Relaxed structures: K4PbF6

One point defect at a time was put into K4PbF6: K vacancy (8-fold site); Pb vacancy; Cu interstitial. The perfect cell has 44 atoms. Its lattice was held, and the atoms relaxed.

K4PbF6 (R-3c), relaxed in PBEsol:
{"group": "R-3c", "cell": {"a": 10.655, "c": 13.063}, "sites": [["F", "36f", 0.034, 0.1956, 0.3899], ["K", "6a", 0, 0, 0.25], ["K", "18e", 0, 0.3523, 0.25], ["Pb", "6b", 0, 0, 0]]}

K4PbF6 (R-3c), relaxed in r2SCAN:
{"group": "R-3c", "cell": {"a": 10.591, "c": 13.121}, "sites": [["F", "36f", 0.0302, 0.1954, 0.3898], ["K", "6a", 0, 0, 0.25], ["K", "18e", 0, 0.3575, 0.25], ["Pb", "6b", 0, 0, 0]]}

A neutral K vacancy (8-fold site) in K4PbF6 (R-3c), 44-atom cell, spin-polarized, relaxed in PBEsol:
{"group": "C2", "cell": {"a": 18.455, "b": 10.655, "c": 10.662, "beta": 125.24}, "sites": [["F", "4c", 0.031, 0.5948, 0.3033], ["F", "4c", 0.041, 0.0756, 0.8229], ["F", "4c", 0.0852, 0.3037, 0.2272], ["F", "4c", 0.1084, 0.7266, 0.0532], ["F", "4c", 0.1125, 0.8053, 0.7557], ["F", "4c", 0.1157, 0.253, 0.5636], ["F", "4c", 0.1505, 0.0254, 0.2175], ["F", "4c", 0.1511, 0.5362, 0.7094], ["F", "4c", 0.1514, 0.4343, 0.0202], ["F", "4c", 0.1843, 0.9278, 0.5353], ["F", "4c", 0.2293, 0.1729, 0.9647], ["F", "4c", 0.2349, 0.675, 0.4705], ["K", "2a", 0, 0.1389, 0], ["K", "2a", 0, 0.4718, 0], ["K", "2b", 0, 0.6888, 0.5], ["K", "4c", 0.0806, 0.2924, 0.7575], ["K", "4c", 0.0962, 0.8021, 0.2708], ["K", "4c", 0.1757, 0.4511, 0.4973], ["K", "4c", 0.1758, 0.9471, 0.0093], ["K", "4c", 0.2423, 0.2524, 0.2535], ["K", "4c", 0.2447, 0.0952, 0.7477], ["Pb", "4c", 0.1137, 0.1172, 0.3812], ["Pb", "4c", 0.1225, 0.6235, 0.8741]]}

A neutral Pb vacancy in K4PbF6 (R-3c), 44-atom cell, relaxed in PBEsol:
{"group": "R3", "cell": {"a": 10.655, "c": 26.125}, "sites": [["F", "9b", 0.0121, 0.8044, 0.0593], ["F", "9b", 0.0266, 0.8274, 0.5543], ["F", "9b", 0.0412, 0.1921, 0.8115], ["F", "9b", 0.0732, 0.1797, 0.2896], ["F", "9b", 0.1331, 0.4649, 0.6162], ["F", "9b", 0.167, 0.4839, 0.1104], ["F", "9b", 0.1776, 0.1181, 0.1938], ["F", "9b", 0.2024, 0.7437, 0.3635], ["K", "3a", 0, 0, 0.1056], ["K", "3a", 0, 0, 0.3737], ["K", "3a", 0, 0, 0.6281], ["K", "3a", 0, 0, 0.8928], ["K", "9b", 0.0241, 0.3496, 0.2089], ["K", "9b", 0.0435, 0.7054, 0.4569], ["K", "9b", 0.0525, 0.371, 0.7106], ["K", "9b", 0.0534, 0.67, 0.6339], ["Pb", "3a", 0, 0, 0.2416], ["Pb", "3a", 0, 0, 0.5011], ["Pb", "3a", 0, 0, 0.7538]]}

A neutral Pb vacancy in K4PbF6 (R-3c), 44-atom cell, relaxed in r2SCAN:
{"group": "R3", "cell": {"a": 10.591, "c": 26.243}, "sites": [["F", "9b", 0.013, 0.8045, 0.0592], ["F", "9b", 0.0218, 0.822, 0.5543], ["F", "9b", 0.0362, 0.1921, 0.8107], ["F", "9b", 0.063, 0.1784, 0.2895], ["F", "9b", 0.133, 0.4633, 0.6155], ["F", "9b", 0.168, 0.4819, 0.1109], ["F", "9b", 0.1762, 0.1265, 0.1947], ["F", "9b", 0.1992, 0.742, 0.3627], ["K", "3a", 0, 0, 0.1066], ["K", "3a", 0, 0, 0.3737], ["K", "3a", 0, 0, 0.6274], ["K", "3a", 0, 0, 0.8917], ["K", "9b", 0.0286, 0.3485, 0.2087], ["K", "9b", 0.0437, 0.7052, 0.4582], ["K", "9b", 0.0507, 0.6671, 0.6334], ["K", "9b", 0.0535, 0.3704, 0.7101], ["Pb", "3a", 0, 0, 0.242], ["Pb", "3a", 0, 0, 0.501], ["Pb", "3a", 0, 0, 0.7529]]}

A neutral Cu interstitial in K4PbF6 (R-3c), 44-atom cell, spin-polarized, relaxed in PBEsol:
45
Lattice="-10.6551 0 0 -5.3276 -9.2276 0 0 6.1517 8.7084" pbc="T T T"
F -6.289 -1.612 0.4
K -3.071 -0.131 0.843
F -5.789 -4.392 0.947
K -11.813 -8.234 1.034
F -3.226 -2.783 0.985
F -6.6 -7.468 1.099
K -8.684 -2.517 1.112
F -11.132 -1.503 1.49
K -14.649 -6.155 1.79
F -8.721 0.125 1.902
Pb -5.146 -2.578 2.235
K -7.47 -5.473 2.54
F -10.037 -4.71 2.467
F -4.766 0.05 2.922
F -12.489 -6.7 3.154
K -12.142 -3.316 3.178
F -7.316 -2.912 3.419
K -10.764 0.122 3.363
F -3.879 -4.141 3.626
Pb -5.031 2.739 3.974
K -7.094 -0.285 4.069
F -0.26 2.693 4.071
F -8.206 -5.6 5.031
F -11.957 -1.494 5.122
F -11.184 -4.839 5.276
K -5.826 -4.099 5.313
Cu -1.505 2.062 5.467
K -8.548 2.84 5.482
K -8.943 -3.089 5.628
F -9.1 -0.343 5.558
K -3.735 -0.37 5.696
F -6.065 1.528 5.813
F -5.786 -1.654 6.356
K -12.379 -3.33 6.921
Pb -10.951 0.057 6.855
F -2.7 1.608 6.985
F -9.361 4.681 7.244
F -7.075 -3.893 7.513
K -4.694 3.096 7.499
K -7.257 0.114 7.648
F -10.082 -2.427 7.782
F -9.37 1.648 7.773
F -13.755 -1.398 8.048
K -11.687 3.041 8.383
Pb -5.089 -2.777 8.458

A neutral Cu interstitial in K4PbF6 (R-3c), 44-atom cell, spin-polarized, relaxed in r2SCAN:
45
Lattice="-10.5913 0 0 -5.2956 -9.1723 0 0 6.1149 8.7476" pbc="T T T"
F -6.303 -1.651 0.52
K -2.981 -0.188 0.922
K -11.692 -8.235 0.987
F -5.77 -4.372 0.998
F -3.195 -2.854 1.055
K -8.647 -2.597 1.078
F -6.513 -7.428 1.184
F -11.09 -1.418 1.483
K -14.504 -6.094 1.723
F -8.744 0.145 1.751
F -10.105 -4.664 2.314
Pb -5.119 -2.605 2.29
K -7.478 -5.45 2.557
F -4.69 0.097 2.954
F -12.433 -6.802 3.168
K -12.082 -3.228 3.224
F -7.318 -2.926 3.393
K -10.703 0.198 3.379
F -14.413 -4.219 3.693
Pb -5.016 2.737 3.947
K -7.04 -0.28 4.049
F -0.351 2.678 4.149
F -8.192 -5.487 5.085
F -11.9 -1.407 5.14
F -11.215 -4.803 5.194
K -5.779 -4.099 5.363
F -9.059 -0.243 5.527
K -8.477 2.828 5.481
Cu -1.549 2.108 5.58
K -8.702 -2.933 5.702
K -3.801 -0.336 5.719
F -5.943 1.568 5.804
F -5.952 -1.628 6.221
K -12.328 -3.313 6.913
Pb -10.863 0.089 6.877
F -2.757 1.651 7.033
F -9.291 4.612 7.336
K -4.517 3.455 7.477
F -1.724 5.152 7.586
K -7.053 0.234 7.729
F -9.986 -2.863 7.832
F -9.238 1.631 7.827
F -13.666 -1.357 8.043
Pb -15.642 -2.794 8.529
K -11.577 2.887 8.566
